Relaxed structures: I4/mmm In(110) on Fm-3m LaS(100)

8 cells of In(110) on 5 of LaS(100), with [001] along [01-3]; the film is strained by −0.9% and −1.8% in the plane and +3.1% along its normal. The learned potential PET-MAD placed the film on the substrate, for up to three pairs of terminations. DFT then relaxed up to 6 Å on each side of the interface, with the rest of the substrate held and the rest of the film rigid, and the same atoms of each slab alone.

The interface (In40La20S20), relaxed in r2SCAN+rVV10:
80
Lattice="4.1477 8.2953 0 -8.2953 4.1477 0 0 0 34.56" pbc="T T F"
S -0.001 0.006 6.515
S -4.149 4.153 6.515
S -0.001 4.153 6.515
S -4.149 8.301 6.515
S -0.001 8.301 6.515
La -2.076 2.08 6.763
La -6.224 6.227 6.763
La -2.076 6.227 6.763
La 2.072 6.227 6.763
La -2.076 10.375 6.763
La 0 0.004 9.56
S -2.076 2.078 9.569
La -4.148 4.152 9.56
La 0 4.152 9.56
S -6.223 6.226 9.569
S -2.076 6.226 9.569
S 2.072 6.226 9.569
La -4.148 8.3 9.56
La 0 8.3 9.56
S -2.076 10.374 9.569
La -2.072 2.075 12.458
La -6.216 6.224 12.457
La -2.075 6.227 12.457
La 2.077 6.219 12.457
La -2.077 10.368 12.457
S 0.001 0.003 12.594
S -4.146 4.147 12.592
S 0 4.149 12.593
S -4.146 8.296 12.62
S 0.003 8.296 12.592
S -2.071 2.072 15.309
S -6.204 6.204 15.28
S -2.055 6.237 15.279
S 2.062 6.204 15.28
S -2.088 10.384 15.279
La 0.011 4.107 15.679
La -4.106 4.155 15.673
La -0.007 8.332 15.675
La 4.112 8.285 15.683
La -4.145 8.293 15.867
In 0.24 1.791 18.532
In -4.401 2.363 18.529
In -1.793 4.407 18.532
In 1.779 8.037 18.534
In 1.85 4.654 18.563
In -4.666 6.001 18.552
In -1.858 7.785 18.557
In -3.644 10.573 18.561
In -6.241 4.147 20.71
In -0.012 6.222 20.728
In -2.083 2.07 20.831
In -4.155 8.282 20.827
In -3.158 5.179 21.148
In 3.124 7.245 21.149
In -1.055 9.309 21.147
In 1.026 3.134 21.151
In -0.025 1.034 23.325
In -4.172 3.108 23.325
In -1.062 4.145 23.325
In 2.049 5.181 23.325
In -5.209 6.218 23.325
In -2.099 7.255 23.325
In 1.012 8.292 23.325
In -3.135 10.366 23.325
In -2.098 2.063 25.696
In 1.013 3.1 25.696
In -6.245 4.137 25.696
In -3.135 5.174 25.696
In -0.024 6.211 25.696
In 3.087 7.248 25.696
In -4.171 8.285 25.696
In -1.061 9.322 25.696
In -0.024 1.032 28.084
In -4.171 3.106 28.084
In -1.06 4.143 28.084
In 2.05 5.18 28.084
In -5.208 6.217 28.084
In -2.097 7.254 28.084
In 1.013 8.29 28.084
In -3.134 10.364 28.084

The strained slab of I4/mmm In(110) alone (In40), relaxed in r2SCAN+rVV10:
40
Lattice="4.1477 8.2953 0 -8.2953 4.1477 0 0 0 23.04" pbc="T T F"
In -0.028 1.037 6.761
In -4.175 3.111 6.761
In -1.065 4.148 6.761
In 2.046 5.185 6.761
In -5.212 6.222 6.761
In -2.101 7.259 6.761
In 1.009 8.296 6.761
In -3.138 10.369 6.761
In -2.102 2.071 9.149
In 1.009 3.108 9.149
In -6.249 4.145 9.149
In -3.139 5.181 9.149
In -0.028 6.218 9.149
In 3.083 7.255 9.149
In -4.176 8.292 9.149
In -1.065 9.329 9.149
In -0.028 1.037 11.52
In -4.175 3.111 11.52
In -1.065 4.147 11.52
In 2.046 5.184 11.52
In -5.212 6.221 11.52
In -2.101 7.258 11.52
In 1.009 8.295 11.52
In -3.138 10.369 11.52
In -2.101 2.066 13.891
In 1.01 3.103 13.891
In -6.248 4.14 13.891
In -3.138 5.177 13.891
In -0.027 6.214 13.891
In 3.084 7.251 13.891
In -4.174 8.288 13.891
In -1.064 9.325 13.891
In -0.027 1.035 16.279
In -4.174 3.109 16.279
In -1.063 4.146 16.279
In 2.047 5.183 16.279
In -5.211 6.219 16.279
In -2.1 7.256 16.279
In 1.01 8.293 16.279
In -3.137 10.367 16.279
